Relaxed structures: Im-3m Li(100) on Im-3m Ta(100)

9 cells of Li(100) on 10 of Ta(100), with [010] along [03-1]; the film is strained by −0.1% and −0.1% in the plane and +0.3% along its normal. The learned potential PET-MAD placed the film on the substrate, for up to three pairs of terminations. DFT then relaxed up to 6 Å on each side of the interface, with the rest of the substrate held and the rest of the film rigid, and the same atoms of each slab alone.

The interface (Li63Ta70), relaxed in r2SCAN+rVV10:
133
Lattice="3.294 9.8821 0 -9.8821 3.294 0 0 0 34.56" pbc="T T F"
Ta -6.594 3.293 6.633
Ta -3.3 3.293 6.633
Ta -0.006 3.293 6.633
Ta -6.594 6.587 6.633
Ta -3.3 6.587 6.633
Ta -0.006 6.587 6.633
Ta -6.594 9.881 6.633
Ta -3.3 9.881 6.633
Ta -0.006 9.881 6.633
Ta 3.288 9.881 6.633
Ta -1.651 1.644 8.073
Ta -8.239 4.938 8.073
Ta -4.945 4.938 8.073
Ta -1.651 4.938 8.073
Ta 1.643 4.938 8.073
Ta -4.945 8.232 8.073
Ta -1.651 8.232 8.073
Ta 1.643 8.232 8.073
Ta -4.945 11.526 8.073
Ta -1.651 11.526 8.073
Ta -6.59 3.292 9.74
Ta -3.296 3.292 9.74
Ta -0.002 3.292 9.74
Ta -6.59 6.586 9.74
Ta -3.296 6.586 9.74
Ta -0.002 6.586 9.74
Ta -6.59 9.88 9.74
Ta -3.296 9.88 9.74
Ta -0.002 9.88 9.74
Ta 3.292 9.88 9.74
Ta -4.941 1.647 11.418
Ta -1.647 1.647 11.418
Ta -8.235 4.941 11.418
Ta -4.941 4.941 11.418
Ta -1.647 4.941 11.418
Ta 1.647 4.941 11.418
Ta -4.941 8.235 11.418
Ta -1.647 8.235 11.418
Ta 1.647 8.235 11.418
Ta -4.941 11.529 11.418
Ta -6.61 3.296 13.046
Ta -9.878 3.295 13.077
Ta -3.272 3.299 13.052
Ta -0.011 3.288 13.072
Ta -6.578 6.59 13.067
Ta -3.296 6.6 13.063
Ta 0.011 6.597 13.071
Ta -6.599 9.882 13.072
Ta -3.286 9.874 13.056
Ta -0.002 9.873 13.068
Ta -4.941 1.679 14.65
Ta -1.661 1.627 14.729
Ta -4.951 4.906 14.68
Ta -8.213 4.973 14.736
Ta -1.66 4.958 14.706
Ta -8.218 8.186 14.714
Ta -1.641 8.217 14.748
Ta -4.918 8.278 14.734
Ta 1.628 8.28 14.742
Ta -4.946 11.494 14.71
Ta -9.742 3.339 16.22
Ta -3.279 3.305 16.233
Ta -0.14 3.301 16.239
Ta -3.404 6.536 16.218
Ta 0.124 6.51 16.201
Ta -6.403 6.581 16.236
Ta -6.715 9.894 16.216
Ta -6.67 3.183 16.266
Ta -3.126 9.97 16.287
Ta -0.154 9.979 16.256
Li -1.683 5.004 18.028
Li -8.23 5.083 17.953
Li -1.538 8.115 17.96
Li -8.172 8.186 17.984
Li -4.928 8.253 17.971
Li 1.665 8.379 17.976
Li -4.967 11.407 18.017
Li -1.776 1.704 18.129
Li -4.987 4.772 18.128
Li -4.867 1.704 18.39
Li 0.016 0.207 19.388
Li -7.007 3.235 19.491
Li -3.473 6.386 19.497
Li 0.346 6.743 19.503
Li -6.662 6.59 19.644
Li -3.029 9.435 19.591
Li -6.379 9.864 19.634
Li -0.125 3.649 19.655
Li -2.981 3.314 20.523
Li -0.038 9.753 20.472
Li -5.674 4.506 21.409
Li -8.867 5.23 21.381
Li -1.537 6.521 21.418
Li -3.899 11.119 21.425
Li -4.813 7.811 21.457
Li -8.097 8.592 21.469
Li 2.83 8.58 21.488
Li -1.479 1.049 23.004
Li -4.773 2.147 23.004
Li -8.067 3.245 23.004
Li -0.381 4.343 23.004
Li -3.675 5.441 23.004
Li -6.969 6.539 23.004
Li 0.717 7.637 23.004
Li -2.577 8.735 23.004
Li -5.871 9.833 23.004
Li 0.717 2.149 24.692
Li -2.577 3.247 24.692
Li -5.871 4.345 24.692
Li 1.815 5.443 24.692
Li -1.479 6.541 24.692
Li -4.773 7.639 24.692
Li 2.913 8.737 24.692
Li -0.381 9.835 24.692
Li -3.675 10.933 24.692
Li -1.476 1.055 26.372
Li -4.77 2.153 26.372
Li -8.065 3.251 26.372
Li -0.379 4.349 26.372
Li -3.672 5.447 26.372
Li -6.966 6.545 26.372
Li 0.72 7.643 26.372
Li -2.574 8.741 26.372
Li -5.868 9.839 26.372
Li -2.574 3.25 28.226
Li -5.868 4.348 28.226
Li -9.162 5.446 28.226
Li -1.476 6.544 28.226
Li -4.77 7.642 28.226
Li -8.065 8.74 28.226
Li -0.378 9.838 28.226
Li -3.672 10.936 28.226
Li -6.966 12.034 28.226

The strained slab of Im-3m Li(100) alone (Li63), relaxed in r2SCAN+rVV10:
63
Lattice="3.294 9.8821 0 -9.8821 3.294 0 0 0 24" pbc="T T F"
Li -2.543 3.243 6.712
Li -5.837 4.341 6.712
Li -9.131 5.439 6.712
Li -1.445 6.537 6.712
Li -4.739 7.635 6.712
Li -8.033 8.733 6.712
Li -0.347 9.831 6.712
Li -3.641 10.929 6.712
Li -6.935 12.027 6.712
Li -1.446 1.046 8.587
Li -4.74 2.144 8.587
Li -8.034 3.242 8.587
Li -0.348 4.34 8.587
Li -3.642 5.438 8.587
Li -6.936 6.536 8.587
Li 0.75 7.634 8.587
Li -2.544 8.732 8.587
Li -5.838 9.83 8.587
Li -2.544 3.24 10.343
Li -5.838 4.338 10.343
Li -9.132 5.436 10.343
Li -1.446 6.534 10.343
Li -4.74 7.632 10.343
Li -8.034 8.73 10.343
Li -0.348 9.828 10.343
Li -3.642 10.926 10.343
Li -6.936 12.024 10.343
Li -1.447 1.043 12.001
Li -4.741 2.141 12.001
Li -8.035 3.239 12.001
Li -0.349 4.337 12.001
Li -3.643 5.435 12.001
Li -6.937 6.533 12.001
Li 0.749 7.631 12.001
Li -2.545 8.729 12.001
Li -5.839 9.827 12.001
Li -2.545 3.24 13.689
Li -5.839 4.338 13.689
Li -9.133 5.436 13.689
Li -1.447 6.534 13.689
Li -4.741 7.632 13.689
Li -8.035 8.73 13.689
Li -0.349 9.828 13.689
Li -3.643 10.926 13.689
Li -6.937 12.024 13.689
Li -1.444 1.048 15.37
Li -4.738 2.146 15.37
Li -8.033 3.244 15.37
Li -0.346 4.343 15.37
Li -3.64 5.441 15.37
Li -6.934 6.538 15.37
Li 0.752 7.636 15.37
Li -2.542 8.735 15.37
Li -5.836 9.833 15.37
Li -2.542 3.244 17.223
Li -5.836 4.342 17.223
Li -9.13 5.44 17.223
Li -1.444 6.538 17.223
Li -4.738 7.636 17.223
Li -8.032 8.734 17.223
Li -0.346 9.832 17.223
Li -3.64 10.93 17.223
Li -6.934 12.028 17.223
